Relaxed structures: CoSeBr

Sheets with different numbers of (001) layers were taken from layered CoSeBr, stacked as in the bulk. Indices refer to the conventional cell of the ordered crystal (Pmmn). Each sheet stands free in vacuum, and its atoms and in-plane lattice relaxed.

CoSeBr (Pmmn), spin-polarized, relaxed in rVV10:
{"group": "Pmmn", "origin": 2, "cell": {"a": 3.542, "b": 4.799, "c": 7.647}, "sites": [["Br", "2b", 0.25, 0.75, 0.3594], ["Co", "2a", 0.25, 0.25, 0.8605], ["Se", "2b", 0.25, 0.75, 0.9318]]}

A sheet of CoSeBr (Pmmn), 1 layer, spin-polarized, relaxed in r2SCAN+rVV10:
6
Lattice="3.4598 0 0 0 4.6935 0 0 0 18.4949" pbc="T T F"
Br 0 2.347 6.522
Co 1.73 2.347 8.192
Se 1.73 0 8.73
Se 0 2.347 9.765
Co 0 0 10.303
Br 1.73 0 11.973

A sheet of CoSeBr (Pmmn), 1 layer, spin-polarized, relaxed in rVV10:
6
Lattice="3.5287 0 0 0 4.7766 0 0 0 18.4949" pbc="T T F"
Br 0 2.388 6.469
Co 1.764 2.388 8.164
Se 1.764 0 8.74
Se 0 2.388 9.754
Co 0 0 10.331
Br 1.764 0 12.026

A sheet of CoSeBr (Pmmn), 2 layers, spin-polarized, relaxed in r2SCAN+rVV10:
12
Lattice="3.465 0 0 0 4.7004 0 0 0 26.141" pbc="T T F"
Br 0 2.35 6.489
Co 1.733 2.35 8.157
Se 1.733 0 8.687
Se 0 2.35 9.731
Co 0 0 10.257
Br 1.733 0 11.919
Br 0 2.35 14.222
Co 1.733 2.35 15.884
Se 1.733 0 16.41
Se 0 2.35 17.454
Co 0 0 17.984
Br 1.733 0 19.652

A sheet of CoSeBr (Pmmn), 2 layers, spin-polarized, relaxed in rVV10:
12
Lattice="3.535 0 0 0 4.7865 0 0 0 26.141" pbc="T T F"
Br 0 2.393 6.452
Co 1.768 2.393 8.145
Se 1.768 0 8.712
Se 0 2.393 9.738
Co 0 0 10.298
Br 1.768 0 11.983
Br 0 2.393 14.158
Co 1.768 2.393 15.843
Se 1.768 0 16.403
Se 0 2.393 17.429
Co 0 0 17.996
Br 1.768 0 19.689
